Relaxed structures: AlP/AlAs0.625P0.375 on GaAs0.375P0.625(001)

Each layer is strained to the substrate's lattice, and an alloy is one quasirandom cell.

Bulk AlAs0.625P0.375, strained in its (001) plane (AlAs0.625P0.375), relaxed in r2SCAN+rVV10:
{"group": "Pm", "cell": {"a": 7.801, "b": 7.801, "c": 11.314, "beta": 90.0}, "sites": [["Al", "1a", 0.5002, 0, 0.056], ["Al", "1a", 0.5061, 0, 0.567], ["Al", "1a", 0.9939, 0, 0.5605], ["Al", "1a", 0.9997, 0, 0.0544], ["Al", "1b", 0.5004, 0.5, 0.571], ["Al", "1b", 0.506, 0.5, 0.06], ["Al", "1b", 0.9937, 0.5, 0.0584], ["Al", "1b", 0.9998, 0.5, 0.5645], ["Al", "2c", 0.2507, 0.2498, 0.3115], ["Al", "2c", 0.2557, 0.2439, 0.8115], ["Al", "2c", 0.7445, 0.2497, 0.8155], ["Al", "2c", 0.7491, 0.2439, 0.3156], ["As", "1a", 0.2523, 0, 0.4398], ["As", "1b", 0.2515, 0.5, 0.9354], ["As", "1b", 0.2524, 0.5, 0.4397], ["As", "1b", 0.7477, 0.5, 0.4395], ["As", "2c", 0.5019, 0.2481, 0.1854], ["As", "2c", 0.998, 0.2481, 0.1853], ["As", "2c", 0.9982, 0.248, 0.6898], ["P", "1a", 0.2517, 0, 0.9355], ["P", "1a", 0.7477, 0, 0.4397], ["P", "1a", 0.7484, 0, 0.9354], ["P", "1b", 0.7483, 0.5, 0.9351], ["P", "2c", 0.502, 0.2481, 0.6895]]}

A superlattice of the two layers (48 Al, 17 As and 31 P atoms), relaxed in r2SCAN:
96
Lattice="7.8008 0 0 0 7.8008 0 0 0 33.2002" pbc="T T T"
Al 0 3.904 0.718
Al 3.9 3.936 0.688
Al 0 7.798 0.723
Al 3.9 7.766 0.694
P 1.958 3.907 2.054
P 5.843 3.907 2.054
P 1.958 7.795 2.057
P 5.843 7.795 2.057
Al 1.958 1.951 3.398
Al 5.843 1.951 3.398
Al 1.951 5.85 3.411
Al 5.85 5.85 3.411
P 0 1.951 4.741
P 3.9 1.951 4.756
P 0 5.851 4.756
P 3.9 5.85 4.759
Al 0 0.003 6.098
Al 3.9 0.001 6.103
Al 0 3.898 6.098
Al 3.9 3.9 6.104
P 1.949 0.001 7.449
P 5.852 0.001 7.449
P 1.949 3.9 7.449
P 5.852 3.9 7.449
Al 1.95 1.951 8.798
Al 5.851 1.951 8.798
Al 1.95 5.851 8.797
Al 5.851 5.851 8.797
P 0 1.951 10.146
P 3.9 1.951 10.146
P 0 5.85 10.145
P 3.9 5.85 10.147
Al 0 0 11.492
Al 3.9 0.002 11.494
Al 0 3.901 11.494
Al 3.9 3.899 11.496
P 1.949 0.002 12.841
P 5.852 0.002 12.841
P 1.949 3.899 12.845
P 5.852 3.899 12.845
Al 1.944 1.948 14.195
Al 5.857 1.948 14.195
Al 1.95 5.853 14.186
Al 5.85 5.853 14.186
P 3.9 1.946 15.536
P 0 5.854 15.537
P 3.9 5.854 15.535
P 0 1.947 15.556
Al 3.9 0 16.89
Al 0 3.912 16.892
Al 3.9 3.9 16.876
Al 0 7.789 16.906
As 1.957 3.909 18.327
As 5.844 3.909 18.327
As 1.957 7.791 18.349
As 5.844 7.791 18.349
Al 1.951 1.96 19.766
Al 5.849 1.96 19.766
Al 1.99 5.839 19.8
Al 5.811 5.839 19.8
As 0 1.971 21.211
As 3.9 1.969 21.21
As 0 5.83 21.206
P 3.9 5.829 21.195
Al 3.9 3.949 22.641
Al 3.9 7.75 22.564
Al 0 7.798 22.615
Al 0 3.904 22.691
P 1.966 3.916 24.024
P 5.835 3.916 24.024
As 1.967 7.785 24.028
As 5.834 7.785 24.028
Al 1.997 1.994 25.4
Al 5.803 1.994 25.4
Al 1.953 5.807 25.445
Al 5.848 5.807 25.445
As 0 1.964 26.799
P 3.9 1.966 26.797
P 0 5.833 26.794
P 3.9 5.835 26.797
Al 3.9 7.799 28.132
Al 0 3.949 28.21
Al 3.9 3.902 28.163
Al 0 7.75 28.179
As 1.966 3.918 29.629
As 5.834 3.918 29.629
As 1.966 7.783 29.606
As 5.835 7.783 29.606
Al 1.952 1.945 31.035
Al 5.849 1.945 31.035
Al 2.004 5.856 31.09
Al 5.796 5.856 31.09
As 0 1.947 32.478
As 3.9 1.947 32.48
As 0 5.854 32.476
P 3.9 5.854 32.501
